Relaxed point defects in Au3Al2 (Pnma)

Each is one defect in a periodic cell, named by the atoms that it adds and removes. Nearby atoms may have rearranged, and its site needn't be the most stable one. Unless it was free, the lattice is the bulk crystal's, which may come from another functional.

One Au vacancy (Al24Au35), relaxed in r2SCAN:
59
Lattice="0 3.5246 8.8268 0 10.5738 0 -11.2234 -7.0492 0" pbc="T T T"
Al -9.099 2.544 0.424
Al -9.067 -4.254 0.686
Al -9.176 -0.971 0.74
Au -7.08 0.812 1.004
Au -7.186 4.393 1.015
Au -7.012 -2.56 1.109
Au -11.031 0.927 1.149
Au -11.117 -2.758 1.215
Au -2.318 -0.808 1.274
Al -5.193 2.636 1.272
Au -2.551 2.776 1.299
Au -2.544 6.011 1.295
Al -5.188 6.16 1.33
Al -4.993 -0.848 1.387
Au -8.38 2.658 2.961
Al -10.756 -0.881 3.092
Al -10.957 2.67 3.072
Al -10.673 -4.381 3.23
Au -8.107 -0.856 3.158
Au -1.348 1.034 3.248
Au -5.506 4.352 3.245
Au -8.128 6.11 3.17
Au -5.492 0.905 3.275
Au -1.576 7.801 3.331
Au -5.275 7.958 3.32
Au -1.44 4.402 3.518
Al -3.393 9.85 3.731
Al -3.522 2.635 3.757
Al -3.545 6.026 3.815
Al -7.666 1.014 5.017
Al -7.714 4.238 5.018
Al -7.803 -2.627 5.082
Au -9.752 -0.735 5.434
Au -9.831 2.554 5.396
Au -5.824 -0.865 5.533
Au -5.892 6.153 5.476
Au -5.658 2.636 5.572
Au -9.714 6.069 5.623
Au -3.159 7.983 5.647
Au -3.032 0.922 5.733
Al -0.566 7.916 5.705
Al -0.471 11.429 5.714
Au -3.034 4.342 5.805
Al -0.338 4.422 5.829
Au -8.594 0.95 7.519
Al -6.012 0.874 7.544
Au -8.648 4.151 7.499
Al -6.042 4.392 7.485
Al -6.187 7.924 7.465
Au -8.83 -2.515 7.568
Au -4.198 6.211 7.733
Au -0.077 6.165 7.779
Au -4.166 9.637 7.799
Au -0.117 9.655 7.754
Au -0.225 13.339 7.846
Au -4.072 2.625 7.872
Al -2.08 7.885 8.074
Al -2.074 11.378 8.231
Al -2.085 4.568 8.252

One Al vacancy (Al23Au36), relaxed in r2SCAN:
59
Lattice="0 3.5246 8.8268 0 10.5738 0 -11.2234 -7.0492 0" pbc="T T T"
Al -9.167 -1.039 0.538
Al -9.035 2.787 0.739
Al -9.075 -4.443 0.81
Au -7.105 0.788 0.923
Au -7.003 -2.648 1.045
Au -11.061 -2.745 1.127
Au -10.954 0.951 1.15
Au -6.968 4.466 1.089
Au -11.083 -6.14 1.155
Al -5.103 -0.902 1.338
Au -2.534 -0.654 1.315
Au -2.6 2.533 1.283
Al -5.201 2.605 1.298
Au -2.348 6.124 1.282
Al -5.004 6.196 1.371
Al -10.924 -0.896 3.023
Au -8.262 -0.852 3.005
Al -10.612 -4.445 3.174
Au -5.582 0.853 3.249
Al -10.604 2.71 3.163
Au -8.045 2.722 3.21
Au -8.015 6.133 3.218
Au -5.288 4.428 3.338
Au -5.349 7.925 3.331
Au -1.481 4.219 3.367
Au -1.451 8.113 3.35
Au -1.364 0.902 3.503
Al -3.347 6.197 3.724
Al -3.571 2.461 3.782
Al -3.523 9.834 3.803
Al -7.687 -2.484 5.02
Al -7.702 0.79 5.035
Au -9.828 -0.88 5.347
Au -5.927 2.668 5.461
Au -6.014 6.147 5.488
Au -9.588 6.274 5.508
Au -5.674 -0.866 5.585
Au -9.67 2.497 5.56
Au -3.14 4.38 5.617
Al -0.475 4.367 5.693
Au -3.133 7.936 5.688
Au -2.903 0.903 5.842
Al -0.526 7.943 5.75
Al -0.209 11.462 5.81
Al -6.411 4.385 7.278
Au -8.635 0.642 7.545
Al -6.039 0.933 7.478
Al -5.993 7.916 7.513
Au -8.952 4.456 7.648
Au -8.617 8.051 7.563
Au -4.262 6.004 7.712
Au -0.131 6.141 7.669
Au -0.136 13.293 7.703
Au -4.233 2.772 7.755
Au -4.047 9.746 7.842
Au -0.29 9.674 7.751
Al -2.096 4.43 8.054
Al -2.178 7.771 8.158
Al -2.096 11.626 8.324
